Relaxed surfaces of SiMg4N4 (Cmcm)

Miller indices refer to the conventional cell with roughly a = 8.2 Å, b = 7.6 Å, c = 6.3 Å. A slab's termination, or an adsorbate's site, needn't be the most stable one. Unless it was free, the lattice is the bulk crystal's, which may come from another functional.

A (310) slab (40 Mg, 40 N and 10 Si atoms), relaxed in r2SCAN with the first 34 atoms held:
90
Lattice="6.3984 0 0 0 12.4296 0 0 0 27.092" pbc="T T F"
N 4.799 1.446 11.298
Mg 1.6 0.105 11.476
N 0.099 8.492 11.53
N 3.1 8.492 11.53
Mg 1.6 4.303 11.635
Si 1.6 7.538 11.858
Mg 0 2.194 12.293
Mg 3.199 2.194 12.293
Mg 0 10.466 12.253
Mg 3.199 10.466 12.253
Si 4.799 5.123 12.688
Mg 4.799 8.358 12.911
N 3.299 4.168 13.016
N 6.299 4.168 13.016
Mg 4.799 0.126 13.07
N 1.6 11.214 13.248
N 4.799 10.488 13.497
N 1.6 7.19 13.595
N 4.799 6.464 13.844
Mg 1.6 5.123 14.022
N 0.099 1.08 14.076
N 3.1 1.08 14.076
Mg 1.6 9.321 14.181
Si 1.6 0.126 14.404
Mg 0 3.055 14.799
Mg 3.199 3.055 14.799
Mg 0 7.212 14.839
Mg 3.199 7.212 14.839
Si 4.799 10.141 15.234
Mg 4.799 0.946 15.457
Mg 4.799 5.144 15.616
N 3.299 9.186 15.562
N 6.299 9.186 15.562
N 1.6 3.803 15.794
Mg 1.53 8.068 7.846
Mg 6.155 1.895 7.863
Mg 3.387 1.719 8.027
Si 4.686 7.766 8.125
N 3.283 6.788 8.228
N 6.15 6.884 8.245
Mg 3.596 11.151 8.166
N 1.538 1.247 8.309
N 4.864 0.412 8.397
N 1.603 10.005 8.398
Mg 4.822 5.083 8.519
N 4.628 9.375 8.487
Mg 0.745 11.867 8.679
Mg 1.67 5.262 8.782
N 0.114 3.637 8.917
N 3.086 3.565 8.937
Si 1.572 2.648 9.386
Mg 6.3 9.643 9.681
Mg 2.994 9.567 9.843
Si 4.806 0.065 10.239
Mg 4.79 3.34 10.321
Mg 3.434 6.716 10.435
Mg 6.169 6.729 10.409
N 3.366 11.554 10.506
N 6.282 11.606 10.556
N 1.6 6.146 10.79
N 4.803 5.394 10.937
N 1.591 2.251 11.07
N 4.808 2.998 16.022
N 1.595 12.285 16.155
N 4.799 11.532 16.302
N 0.116 6.072 16.536
N 3.033 6.125 16.586
Mg 0.229 10.949 16.683
Mg 2.964 10.962 16.657
Mg 1.608 1.908 16.771
Si 1.592 5.184 16.852
Mg 3.404 8.112 17.249
Mg 0.098 8.036 17.411
Si 4.827 2.6 17.706
N 6.285 1.612 18.175
N 3.313 1.684 18.155
Mg 4.728 12.416 18.31
Mg 5.654 5.811 18.413
Mg 1.577 0.166 18.573
N 1.77 8.303 18.605
N 1.534 4.836 18.695
N 4.795 7.673 18.694
N 4.861 4.002 18.783
N 0.249 10.795 18.847
Mg 2.802 6.527 18.926
N 3.116 10.891 18.864
Si 1.712 9.913 18.967
Mg 3.011 3.53 19.065
Mg 0.243 3.354 19.229
Mg 4.868 9.61 19.246

A (310) slab (40 Mg, 40 N and 10 Si atoms), relaxed in r2SCAN with the first 32 atoms held:
90
Lattice="6.3984 0 0 0 12.4296 0 0 0 26.9545" pbc="T T F"
Si 4.799 5.123 11.346
Mg 4.799 8.358 11.569
Mg 4.799 0.126 11.728
N 3.299 4.168 11.674
N 6.299 4.168 11.674
N 1.6 11.214 11.906
N 4.799 10.488 12.156
N 1.6 7.19 12.253
N 4.799 6.464 12.502
N 0.099 1.08 12.735
N 3.1 1.08 12.735
Mg 1.6 5.123 12.68
Mg 1.6 9.321 12.839
Si 1.6 0.126 13.062
Mg 0 3.055 13.457
Mg 3.199 3.055 13.457
Mg 0 7.212 13.497
Mg 3.199 7.212 13.497
Si 4.799 10.141 13.892
Mg 4.799 0.946 14.115
N 3.299 9.186 14.22
N 6.299 9.186 14.22
Mg 4.799 5.144 14.274
N 1.6 3.803 14.452
N 4.799 3.077 14.702
N 1.6 12.208 14.799
N 4.799 11.482 15.048
Mg 1.6 10.141 15.227
N 0.099 6.098 15.281
N 3.1 6.098 15.281
Mg 1.6 1.909 15.385
Si 1.6 5.144 15.609
Mg 1.6 7.456 7.229
N 1.6 9.362 7.26
N 4.799 7.826 7.573
Mg 1.6 11.229 7.658
N 0.146 3.532 7.782
N 3.053 3.532 7.782
Si 1.6 2.908 8.233
Mg 3.365 9.22 8.183
Mg 6.233 9.22 8.183
Mg 3.332 5.438 8.294
Mg 6.266 5.438 8.294
Mg 4.799 2.91 8.424
N 3.3 11.477 8.949
N 6.298 11.477 8.949
N 1.6 6.308 9.118
Si 4.799 12.266 9.08
Mg 4.799 7.344 9.456
N 1.6 2.042 9.721
N 4.799 5.393 9.653
N 4.799 1.306 9.92
Mg 1.6 0.068 10.049
Mg 1.6 4.524 10.292
N 0.071 8.483 10.268
N 3.128 8.483 10.268
Si 1.6 7.604 10.47
Mg 3.217 2.263 10.9
Mg 6.38 2.263 10.9
Mg 0.018 10.403 10.868
Mg 3.181 10.403 10.868
Mg 0.018 8.004 16.054
Mg 3.181 8.004 16.054
Mg 3.217 12.294 16.086
Mg 6.381 12.294 16.086
Si 4.799 2.663 16.484
N 3.27 1.784 16.686
N 6.327 1.784 16.686
Mg 4.799 5.743 16.662
Mg 4.799 10.199 16.905
N 1.6 8.961 17.035
N 4.799 8.225 17.234
N 1.6 4.874 17.302
Mg 1.6 2.923 17.498
N 4.799 3.959 17.837
Si 1.6 10.43 17.875
N 0.1 11.22 18.006
N 3.099 11.22 18.006
Mg 1.6 7.357 18.53
Mg 0.133 4.829 18.66
Mg 3.066 4.829 18.66
Si 4.799 7.359 18.722
Mg 0.166 1.047 18.771
Mg 3.034 1.047 18.771
N 3.346 6.735 19.173
N 6.252 6.735 19.173
Mg 4.799 11.468 19.296
N 1.6 2.441 19.382
N 4.799 0.905 19.694
Mg 4.799 2.811 19.726

A (101) slab (40 Mg, 40 N and 10 Si atoms), relaxed in r2SCAN with the first 32 atoms held:
90
Lattice="7.8368 0 0 0 10.3044 0 0 0 26.8586" pbc="T T F"
N 0.384 1.013 11.226
N 3.534 6.165 11.226
Mg 6.127 0.803 11.392
Mg 5.629 5.956 11.392
Mg 0 2.935 11.744
Mg 3.918 8.087 11.744
Si 2.642 4.966 12.175
Si 1.277 10.118 12.175
Mg 3.918 1.846 12.607
Mg 0 6.998 12.607
Mg 5.629 3.977 12.959
Mg 6.127 9.129 12.959
N 3.534 3.767 13.125
N 0.384 8.92 13.125
N 2.286 0.746 13.351
N 1.633 5.898 13.351
N 5.551 0.869 13.507
N 6.204 6.021 13.507
N 7.453 2.999 13.733
N 4.302 8.152 13.733
Mg 1.71 2.79 13.899
Mg 2.208 7.942 13.899
Mg 0 4.921 14.252
Mg 3.918 10.073 14.252
Si 6.56 1.801 14.683
Si 5.195 6.953 14.683
Mg 3.918 3.832 15.114
Mg 0 8.985 15.114
Mg 1.71 0.811 15.467
Mg 2.208 5.963 15.467
N 7.453 0.602 15.633
N 4.302 5.754 15.633
Mg 0.177 6.969 7.748
Mg 3.613 8.321 7.718
N 3.934 0.164 7.921
Mg 7.79 2.842 7.903
N 7.752 4.849 7.865
Mg 5.75 5.074 7.948
Mg 1.974 4.644 7.974
Mg 5.958 0 8.096
Si 3.466 1.82 8.136
N 2.18 6.864 8.186
N 1.822 2.162 8.322
N 4.363 3.394 8.264
N 5.297 7.124 8.515
N 7.484 8.932 8.6
N 6.552 1.71 8.933
Mg 0.458 0.459 9.304
Mg 3.658 6.24 9.348
Si 5.383 2.777 9.683
Si 6.367 8.053 9.656
Mg 0.02 5.017 10.033
Mg 1.295 7.89 9.972
Mg 3.816 10.157 10.061
Mg 2.216 2.424 10.408
N 4.204 1.783 10.532
N 7.343 6.91 10.555
N 6.145 3.919 10.772
N 5.493 9.102 10.784
N 2.313 9.258 11.046
N 1.522 4.132 11.103
N 5.524 2.662 15.812
N 6.315 7.787 15.756
N 2.344 2.817 16.075
N 1.692 8 16.086
N 0.494 5.009 16.304
N 3.632 10.136 16.327
Mg 5.621 9.495 16.451
Mg 4.021 1.762 16.798
Mg 7.817 6.902 16.826
Mg 6.542 4.029 16.887
Si 1.47 3.866 17.203
Si 2.454 9.142 17.176
Mg 4.178 5.679 17.511
Mg 7.379 1.155 17.554
N 1.285 10.209 17.926
N 0.352 2.987 18.259
N 2.539 4.795 18.343
N 6.014 9.757 18.536
N 3.474 8.525 18.595
N 5.657 5.055 18.673
Si 4.371 10.099 18.723
Mg 1.879 1.615 18.763
N 3.903 1.451 18.938
Mg 2.086 6.845 18.911
Mg 5.863 7.275 18.884
N 0.085 7.07 18.994
Mg 0.047 9.077 18.956
Mg 4.223 3.598 19.141
Mg 7.66 4.95 19.11
